Al5BiAs2Se3 (Pmm2)

Al5BiAs2Se3 was modelled from Al5As3Se3 (Pmm2; itself a constructed crystal) by replacing 33.3% of the As by Bi in an ordered pattern.

How was it computed?
We optimised the atoms and lattice with plane-wave HSE06 in our DFT code, keeping the symmetry. For comparison we relaxed it with r2SCAN (our DFT code) and the hybrid HSE12s+SOC (our DFT code).

Computing times, on virtual CPUs of a shared AMD EPYC server
Method | k-points | One run
HSE06 (our DFT code) | 7×2×5 | 70 s on 4 CPUs
r2SCAN (our DFT code) | 7×2×5 | 92 s on 1 CPU
r2SCAN+D3(BJ) (GPAW) | 7×2×5 | not given
MS1 (VASP) | 7×2×5 | not given
HSE12s+SOC (our DFT code) | 5×2×4 | 4.1 min on 12 CPUs
One run is the wall time to compute the 11-atom cell from scratch, at fixed geometry with those k-points, plus any analysis of its bands, orbitals and charges, which differs between methods. Semilocal runs correct the energies, forces and stresses of HSE12s+SOC (our DFT code) for a coarse k-mesh, and a single run's time leaves them out.

HSE12s is a refit of the screened hybrid HSE06, with more exact exchange of half the range.

Where are the atoms?
The crystal is orthorhombic (Pmm2). Its primitive cell in POSCAR format:
Al5BiAs2Se3
1.0
4.0387 0 0
0 12.0189 0
0 0 5.8431
Al Bi As Se
5 1 2 3
Direct
0 0 0.9622
0 0.3433 0.0189
0 0.6567 0.0189
0.5 0.1856 0.5147
0.5 0.8144 0.5147
0.5 0 0.2572
0 0.1808 0.7562
0 0.8192 0.7562
0 0.5 0.7842
0.5 0.3464 0.2669
0.5 0.6536 0.2669

What does the calculation predict?
Method | Band gap (eV) | Formation energy (eV/atom) | Volume per atom (Å³) | Harmonic-mean electron mass (m_e)
HSE06 | 1.16 | −0.640 | 25.78 | n/a
r2SCAN | 0.89 | −0.645 | 25.74 | 0.365
HSE12s+SOC | 1.03 | n/a | 25.66 | 0.360

Local-orbital LDA in the program CP2K disagrees on the harmonic-mean electron mass, giving 0.147 m_e. PBEsol+D3(BJ) in the program GPAW disagrees on the band gap, giving 0.41 eV.

What is known of its stability?
At 0 K, PBEsol in our DFT code finds no imaginary vibration at the zone centre. Its HSE06 energy of mixing from Al5As3Se3 and Al5Bi3Se3 in the Pmm2 structure is +19 meV/atom.